Relaxed structures: P63/mmc TiSe(10-10) on I4/mmm Ba4Sb2O(001)

5 cells of TiSe(10-10) on 4 of Ba4Sb2O(001), with [1-21-3] along [1-10]; the film is strained by −1.6% and −2.7% in the plane and +1.8% along its normal. The learned potential PET-MAD placed the film on the substrate, for up to three pairs of terminations. DFT then relaxed up to 6 Å on each side of the interface, with the rest of the substrate held and the rest of the film rigid, and the same atoms of each slab alone.

The interface (48 Ba, 12 O, 24 Sb, 40 Se and 40 Ti atoms), relaxed in r2SCAN+rVV10:
164
Lattice="5.2513 5.2513 0 -10.5025 10.5025 0 0 0 51.84" pbc="T T F"
Ba 0 0.003 6.654
Ba -5.252 5.254 6.654
Ba 0 5.254 6.654
Ba -5.252 10.506 6.654
Sb -2.625 2.626 7.221
Sb 2.627 2.626 7.221
Sb -7.876 7.878 7.221
Sb -2.625 7.878 7.221
O -5.246 5.254 9.29
O 0.005 5.254 9.29
O -10.497 10.505 9.29
O -5.246 10.505 9.29
Ba 0.003 2.629 9.641
Ba -2.628 5.251 9.638
Ba 2.623 5.251 9.638
Ba -5.248 7.88 9.641
Ba 0.003 7.88 9.641
Ba -7.879 10.502 9.638
Ba -2.628 10.502 9.638
Ba -5.249 13.131 9.641
Sb -2.626 2.626 12.275
Sb 2.626 2.626 12.275
Sb -7.877 7.877 12.275
Sb -2.626 7.877 12.275
Ba 0 0 12.875
Ba -5.251 5.251 12.875
Ba 0 5.251 12.875
Ba -5.251 10.502 12.875
Ba -2.626 2.626 15.774
Ba 2.626 2.626 15.774
Ba -7.877 7.877 15.774
Ba -2.626 7.877 15.774
Sb 0 0 16.374
Sb -5.251 5.251 16.374
Sb 0 5.251 16.374
Sb -5.251 10.502 16.374
O -2.626 2.626 18.882
Ba 0 2.626 18.882
O 2.626 2.626 18.882
Ba -2.626 5.251 18.882
Ba 2.626 5.251 18.882
O -7.877 7.877 18.882
Ba -5.251 7.877 18.882
O -2.626 7.877 18.882
Ba 0 7.877 18.882
Ba -7.877 10.502 18.882
Ba -2.626 10.502 18.882
Ba -5.251 13.128 18.882
Sb 0 0 21.391
Sb -5.251 5.251 21.391
Sb 0 5.251 21.391
Sb -5.251 10.502 21.391
Ba -2.626 2.626 21.99
Ba 2.626 2.626 21.99
Ba -7.877 7.877 21.99
Ba -2.626 7.877 21.99
Ba 0 0 24.89
Ba -5.251 5.251 24.89
Ba 0 5.251 24.89
Ba -5.251 10.502 24.89
Sb -2.626 2.626 25.489
Sb 2.626 2.626 25.489
Sb -7.877 7.877 25.489
Sb -2.626 7.877 25.489
Ba 0.027 2.626 28.095
Ba -2.624 5.238 28.105
Ba 2.648 5.275 28.123
Ba -5.265 7.868 28.091
Ba -7.872 10.504 28.069
Ba -2.646 10.472 28.135
Ba -5.246 13.126 28.082
Ba -0.012 7.864 28.156
O 0.01 5.239 28.32
O -0.006 10.492 28.344
O -10.486 10.511 28.394
O -5.264 10.491 28.43
Sb -2.665 13.13 30.447
Sb -7.807 13.13 30.503
Sb -2.603 2.625 30.641
Sb -2.669 7.849 30.611
Ba 0.034 5.145 31.083
Ba -5.243 5.311 31.062
Ba -10.437 10.503 31.107
Ba -5.342 10.495 31.115
Se 1.074 3.303 33.864
Se -7.166 7.515 33.885
Se -8.288 10.637 33.868
Se 0.103 6.454 34.001
Se -0.937 9.627 34.007
Ti -7.393 12.787 35.08
Ti -3.926 13.761 35.133
Ti 0.229 1.281 35.183
Ti -0.845 4.365 35.208
Ti 2.105 5.277 35.17
Ti -5.255 6.484 35.223
Ti -1.893 7.537 35.178
Ti 1.055 8.514 35.205
Ti -6.303 9.526 35.188
Ti -2.942 10.804 35.182
Se -2.004 2.213 35.912
Se -3.051 5.408 35.91
Se -4.069 8.609 35.929
Se -5.192 11.709 35.899
Se -6.144 14.855 35.87
Se 1.714 1.735 37.063
Se 0.633 4.879 37.099
Se -0.425 8.031 37.094
Se -7.777 9.081 37.086
Se -1.468 11.185 37.11
Ti -0.434 2.748 37.935
Ti 2.786 3.855 37.905
Ti -3.614 12.219 37.932
Ti -4.58 4.875 37.964
Ti -1.505 5.928 37.951
Ti 1.71 7.001 37.967
Ti -5.637 8.054 37.953
Ti -2.543 9.068 37.992
Ti -9.9 10.142 37.958
Ti -6.684 11.185 37.975
Se -5.67 13.289 39.048
Se -2.506 3.826 39.052
Se 3.783 5.929 39.052
Se -3.569 6.98 39.057
Se -4.616 10.137 39.06
Se 1.162 3.306 40.054
Se 0.111 6.457 40.054
Se -7.24 7.507 40.054
Se -0.939 9.608 40.054
Se -8.291 10.658 40.054
Ti 0.15 1.219 41.111
Ti -0.9 4.37 41.111
Ti 2.171 5.391 41.111
Ti -5.181 6.442 41.111
Ti -1.951 7.521 41.111
Ti 1.12 8.542 41.111
Ti -6.231 9.592 41.111
Ti -3.001 10.672 41.111
Ti -7.282 12.743 41.111
Ti -4.051 13.822 41.111
Se -1.992 2.256 41.955
Se 4.31 4.356 41.955
Se -3.042 5.407 41.955
Se -4.092 8.557 41.955
Se -5.142 11.708 41.955
Se 1.684 1.734 43.225
Se 0.634 4.884 43.225
Se -0.416 8.035 43.225
Se -7.768 9.085 43.225
Se -1.467 11.186 43.225
Ti -0.605 2.722 43.887
Ti 2.924 3.897 43.893
Ti -4.428 4.947 43.893
Ti -1.655 5.872 43.887
Ti 1.873 7.047 43.893
Ti -5.479 8.098 43.893
Ti -2.706 9.023 43.887
Ti -10.057 10.073 43.887
Ti -6.529 11.248 43.893
Ti -3.756 12.174 43.887
Se -2.514 3.836 45.227
Se 3.788 5.936 45.227
Se -3.564 6.986 45.227
Se -4.614 10.137 45.227
Se -5.665 13.288 45.227

The strained slab of P63/mmc TiSe(10-10) alone (40 Se and 40 Ti atoms), relaxed in r2SCAN+rVV10:
80
Lattice="5.2513 5.2513 0 -10.5025 10.5025 0 0 0 25.6" pbc="T T F"
Se 1.17 3.3 7.143
Se 0.119 6.45 7.144
Se -7.232 7.501 7.144
Se -0.931 9.601 7.143
Se -8.283 10.652 7.144
Ti 0.251 1.246 8.41
Ti -0.8 4.396 8.41
Ti 2.087 5.354 8.414
Ti -5.265 6.404 8.414
Ti -1.85 7.547 8.41
Ti 1.036 8.504 8.414
Ti -6.315 9.555 8.414
Ti -2.9 10.698 8.41
Ti -7.366 12.705 8.414
Ti -3.95 13.848 8.41
Se -1.982 2.249 9.129
Se 4.32 4.35 9.129
Se -3.032 5.4 9.129
Se -4.082 8.551 9.129
Se -5.132 11.701 9.129
Se 1.692 1.722 10.331
Se 0.642 4.873 10.331
Se -0.409 8.024 10.331
Se -7.76 9.074 10.331
Se -1.459 11.175 10.331
Ti -0.444 2.761 11.188
Ti 2.78 3.836 11.184
Ti -4.572 4.886 11.184
Ti -1.494 5.912 11.188
Ti 1.729 6.987 11.184
Ti -5.622 8.037 11.184
Ti -2.544 9.062 11.188
Ti -9.896 10.113 11.188
Ti -6.673 11.188 11.184
Ti -3.595 12.213 11.188
Se -2.509 3.823 12.283
Se 3.793 5.924 12.283
Se -3.559 6.974 12.283
Se -4.609 10.125 12.283
Se -5.66 13.275 12.283
Se 1.168 3.3 13.281
Se 0.118 6.451 13.281
Se -7.234 7.501 13.281
Se -0.932 9.602 13.281
Se -8.284 10.652 13.281
Ti 0.157 1.213 14.338
Ti -0.894 4.364 14.338
Ti 2.178 5.385 14.338
Ti -5.174 6.436 14.338
Ti -1.944 7.515 14.338
Ti 1.127 8.536 14.338
Ti -6.225 9.586 14.338
Ti -2.994 10.665 14.338
Ti -7.275 12.737 14.338
Ti -4.044 13.816 14.338
Se -1.985 2.25 15.182
Se 4.317 4.35 15.182
Se -3.035 5.4 15.182
Se -4.085 8.551 15.182
Se -5.136 11.702 15.182
Se 1.691 1.727 16.452
Se 0.641 4.878 16.452
Se -0.41 8.029 16.452
Se -7.761 9.079 16.452
Se -1.46 11.18 16.452
Ti -0.599 2.716 17.114
Ti 2.93 3.89 17.119
Ti -4.421 4.941 17.119
Ti -1.649 5.866 17.114
Ti 1.88 7.041 17.119
Ti -5.472 8.091 17.119
Ti -2.699 9.017 17.114
Ti -10.051 10.067 17.114
Ti -6.522 11.242 17.119
Ti -3.749 12.168 17.114
Se -2.507 3.829 18.454
Se 3.795 5.93 18.454
Se -3.557 6.98 18.454
Se -4.607 10.131 18.454
Se -5.658 13.282 18.454
